Relaxed crystal structures

HfF3 (Pnma), relaxed in r2SCAN:
{"group": "Pnma", "cell": {"a": 6.343, "b": 6.493, "c": 4.565}, "sites": [["Hf", "4c", 0.1372, 0.25, 0.0194], ["F", "4c", 0.4369, 0.25, 0.8464], ["F", "8d", 0.1515, 0.5593, 0.8457]]}
